Relaxed point defects in NiPd2Pt2 (I4/mmm)

Each is one defect in a periodic cell, named by the atoms that it adds and removes. Nearby atoms may have rearranged, and its site needn't be the most stable one. Unless it was free, the lattice is the bulk crystal's, which may come from another functional.

One interstitial H atom (HNi9Pd18Pt18, net moment 19.8 μB), relaxed in r2SCAN with the lattice free:
46
Lattice="-8.2206 0 0 4.1103 4.1103 9.5697 16.4412 16.4412 19.1394" pbc="T T T"
Pt -6.839 1.374 1.717
Pt -4.106 1.371 1.728
Pt -1.373 1.374 1.717
Pd -5.476 2.739 3.763
Pd -2.735 2.739 3.763
Pd 0.004 2.739 3.757
Pd -4.106 4.11 5.793
Pd -1.368 4.103 5.794
Pd 1.377 4.103 5.794
Pt -2.741 5.472 7.839
Pt 0.004 5.47 7.831
Pt 2.75 5.472 7.839
Ni -1.357 6.85 9.552
Ni 1.366 6.85 9.552
Ni 4.115 6.85 9.563
Pt 0.004 8.217 11.298
Pt 2.738 8.215 11.287
Pt 5.492 8.215 11.287
Pd 4.115 9.541 13.292
Pd 1.368 9.587 13.332
Pd 6.862 9.587 13.332
H 4.115 10.96 14.348
Pd 5.534 10.96 15.404
Pd 8.225 10.96 15.369
Pd 10.916 10.96 15.404
Pt 6.86 12.337 17.409
Pt 9.59 12.337 17.409
Pt 12.335 12.339 17.401
Ni 8.225 13.709 19.144
Ni 10.968 13.703 19.133
Ni 13.703 13.703 19.133
Ni 8.225 16.431 19.144
Pt 9.605 15.07 20.864
Pt 12.335 15.07 20.871
Pt 15.066 15.07 20.864
Pd 10.972 16.443 22.902
Pd 13.699 16.443 22.902
Pd 16.446 16.489 22.861
Pd 9.598 17.817 24.933
Pd 12.335 17.81 24.932
Pd 15.073 17.817 24.933
Pt 10.967 19.18 26.967
Pt 13.703 19.18 26.967
Pt 16.446 19.18 26.964
Ni 15.078 20.548 28.702
Ni 17.813 20.548 28.702
